Relaxed surfaces of Pd3Ni2Te5Se5 (Cm)

Miller indices refer to the conventional cell with roughly a = 33.3 Å, b = 3.8 Å, c = 5.0 Å, beta = 90.1°. A slab's termination, or an adsorbate's site, needn't be the most stable one. Unless it was free, the lattice is the bulk crystal's, which may come from another functional.

A (001) slab (6 Ni, 9 Pd, 15 Se and 15 Te atoms), relaxed in r2SCAN+rVV10 with the first 15 atoms held:
45
Lattice="3.819 0 0 1.9095 16.6442 0 0 0 27.0129" pbc="T T F"
Se 3.819 2.267 12.247
Se 1.909 5.37 12.201
Se 3.819 8.841 12.152
Se 3.819 15.396 12.21
Se 1.909 12.293 12.276
Ni 1.909 3.277 13.433
Pd 3.819 6.59 13.43
Pd 1.909 10.004 13.449
Pd 1.909 16.618 13.44
Ni 3.819 13.311 13.451
Te 1.909 1.16 14.836
Te 3.819 4.321 14.785
Te 1.909 14.349 14.806
Te 1.909 7.756 14.861
Te 3.819 11.183 14.851
Se 1.909 5.379 7.227
Se 3.819 8.866 7.174
Se 3.819 15.417 7.239
Se 3.819 2.289 7.275
Se 1.909 12.32 7.286
Pd 3.819 6.606 8.433
Ni 1.909 3.29 8.451
Pd 1.909 10.018 8.45
Ni 3.819 13.322 8.457
Pd 1.909 16.634 8.456
Te 3.819 4.34 9.748
Te 1.909 1.17 9.815
Te 1.909 7.77 9.819
Te 3.819 11.186 9.813
Te 1.909 14.358 9.765
Se 3.819 2.266 17.219
Se 1.909 5.396 17.194
Se 3.819 8.853 17.156
Se 1.909 12.289 17.24
Se 3.819 15.417 17.198
Ni 1.909 3.29 18.408
Pd 3.819 6.589 18.43
Pd 1.909 10.011 18.445
Ni 3.819 13.323 18.422
Pd 1.909 16.618 18.435
Te 1.909 1.181 19.849
Te 3.819 4.3 19.798
Te 1.909 14.328 19.818
Te 1.909 7.754 19.882
Te 3.819 11.216 19.862

A (201) slab (6 Ni, 9 Pd, 15 Se and 15 Te atoms), relaxed in r2SCAN+rVV10 with the first 21 atoms held:
45
Lattice="3.819 0 0 1.9095 17.3698 0 0 0 29.5462" pbc="T T F"
Ni 1.909 7.462 11.807
Se 1.909 2.777 11.943
Te 1.909 12.162 11.882
Pd 3.819 4.301 12.768
Te 3.819 8.852 12.801
Se 1.909 17.194 12.901
Ni 1.909 1.138 13.732
Te 1.909 5.84 13.762
Se 3.819 13.853 13.778
Te 3.819 2.523 14.73
Pd 1.909 15.341 14.684
Se 1.909 10.544 14.827
Pd 3.819 12.066 15.651
Te 3.819 16.875 15.687
Se 3.819 7.586 15.767
Ni 1.909 8.896 16.61
Se 1.909 4.21 16.745
Te 1.909 13.596 16.685
Pd 3.819 5.734 17.57
Te 3.819 10.285 17.603
Se 3.819 1.257 17.704
Se 1.909 1.356 7.298
Pd 3.819 2.766 8.175
Se 1.909 15.799 8.18
Te 1.909 4.366 8.93
Se 3.819 12.434 9.023
Ni 3.819 17.059 9.064
Pd 1.909 13.903 9.922
Te 3.819 1.007 10.081
Se 1.909 9.117 10.068
Pd 3.819 10.642 10.886
Te 3.819 15.378 10.93
Se 3.819 6.134 10.955
Ni 1.909 2.595 18.536
Te 1.909 7.28 18.588
Se 3.819 15.418 18.574
Se 1.909 12.238 19.376
Pd 1.909 16.85 19.516
Te 3.819 3.972 19.565
Pd 3.819 13.605 20.38
Te 1.909 1.023 20.541
Se 3.819 9.273 20.551
Ni 1.909 10.55 21.105
Te 1.909 15.077 21.512
Te 3.819 11.701 22.275
